Relaxed point defects in Nb3Ge (Pm-3n)

Each is one defect in a periodic cell, named by the atoms that it adds and removes. Nearby atoms may have rearranged, and its site needn't be the most stable one. Unless it was free, the lattice is the bulk crystal's, which may come from another functional.

Ti in place of one Nb atom (Ge16Nb47Ti), relaxed in r2SCAN:
64
Lattice="10.2939 0 0 0 10.2939 0 0 0 10.2939" pbc="T T T"
Ge 0.001 0 0.014
Nb 2.577 1.282 0.006
Nb 7.719 1.285 -0.001
Nb 2.575 3.862 0.004
Nb 7.724 3.862 0.002
Ge 0.002 5.147 -0.001
Ge 5.149 5.147 -0.001
Nb 2.575 6.432 0.004
Nb 7.724 6.432 0.002
Nb 2.577 9.012 0.006
Nb 7.719 9.009 -0.001
Nb 5.148 2.574 1.288
Nb 10.291 2.568 1.291
Nb 5.148 7.719 1.288
Nb 10.291 7.726 1.291
Ti 1.287 0 2.573
Nb 3.871 0 2.573
Nb 6.434 0 2.573
Nb 8.997 0 2.573
Ge 2.573 2.559 2.573
Ge 7.72 2.578 2.573
Nb 1.296 5.147 2.573
Nb 3.853 5.147 2.573
Nb 6.437 5.147 2.573
Nb 9.008 5.147 2.573
Ge 2.573 7.735 2.573
Ge 7.72 7.716 2.573
Nb 5.148 2.574 3.859
Nb 10.291 2.568 3.856
Nb 5.148 7.719 3.859
Nb 10.291 7.726 3.856
Ge 0.001 0 5.132
Nb 2.577 1.282 5.141
Nb 7.719 1.285 5.148
Nb 2.575 3.862 5.143
Nb 7.724 3.862 5.145
Ge 0.002 5.147 5.148
Ge 5.149 5.147 5.148
Nb 2.575 6.432 5.143
Nb 7.724 6.432 5.145
Nb 2.577 9.012 5.141
Nb 7.719 9.009 5.148
Ge 5.147 0 5.151
Nb 5.144 2.572 6.435
Nb 10.292 2.569 6.436
Nb 5.144 7.722 6.435
Nb 10.292 7.725 6.436
Nb 1.277 0 7.72
Nb 3.86 0 7.72
Nb 6.431 0 7.72
Nb 9.014 0 7.72
Ge 2.571 2.574 7.72
Ge 7.719 2.574 7.72
Nb 1.287 5.147 7.72
Nb 3.858 5.147 7.72
Nb 6.434 5.147 7.72
Nb 9.009 5.147 7.72
Ge 2.571 7.719 7.72
Ge 7.719 7.72 7.72
Nb 5.144 2.572 9.006
Nb 10.292 2.569 9.005
Nb 5.144 7.722 9.006
Nb 10.292 7.725 9.005
Ge 5.147 0 10.289

Ti in place of one Ge atom (Ge15Nb48Ti), relaxed in r2SCAN:
64
Lattice="10.2939 0 0 0 10.2939 0 0 0 10.2939" pbc="T T T"
Ti 0 0 0
Ge 5.147 0 0
Nb 2.601 1.271 0
Nb 7.693 1.271 0
Nb 2.554 3.866 0
Nb 7.74 3.866 0
Ge 0 5.147 0
Ge 5.147 5.147 0
Nb 2.554 6.428 0
Nb 7.74 6.428 0
Nb 2.601 9.023 0
Nb 7.693 9.023 0
Nb 0 2.601 1.271
Nb 5.147 2.573 1.274
Nb 0 7.693 1.271
Nb 5.147 7.721 1.274
Nb 1.271 0 2.601
Nb 3.866 0 2.554
Nb 6.428 0 2.554
Nb 9.023 0 2.601
Ge 2.579 2.579 2.579
Ge 7.715 2.579 2.579
Nb 1.274 5.147 2.573
Nb 3.859 5.147 2.57
Nb 6.434 5.147 2.57
Nb 9.019 5.147 2.573
Ge 2.579 7.715 2.579
Ge 7.715 7.715 2.579
Nb 0 2.554 3.866
Nb 5.147 2.57 3.859
Nb 0 7.74 3.866
Nb 5.147 7.724 3.859
Ge 0 0 5.147
Ge 5.147 0 5.147
Nb 2.573 1.274 5.147
Nb 7.721 1.274 5.147
Nb 2.57 3.859 5.147
Nb 7.724 3.859 5.147
Ge 0 5.147 5.147
Ge 5.147 5.147 5.147
Nb 2.57 6.434 5.147
Nb 7.724 6.434 5.147
Nb 2.573 9.019 5.147
Nb 7.721 9.019 5.147
Nb 0 2.554 6.428
Nb 5.147 2.57 6.434
Nb 0 7.74 6.428
Nb 5.147 7.724 6.434
Nb 1.271 0 7.693
Nb 3.866 0 7.74
Nb 6.428 0 7.74
Nb 9.023 0 7.693
Ge 2.579 2.579 7.715
Ge 7.715 2.579 7.715
Nb 1.274 5.147 7.721
Nb 3.859 5.147 7.724
Nb 6.434 5.147 7.724
Nb 9.019 5.147 7.721
Ge 2.579 7.715 7.715
Ge 7.715 7.715 7.715
Nb 0 2.601 9.023
Nb 5.147 2.573 9.019
Nb 0 7.693 9.023
Nb 5.147 7.721 9.019
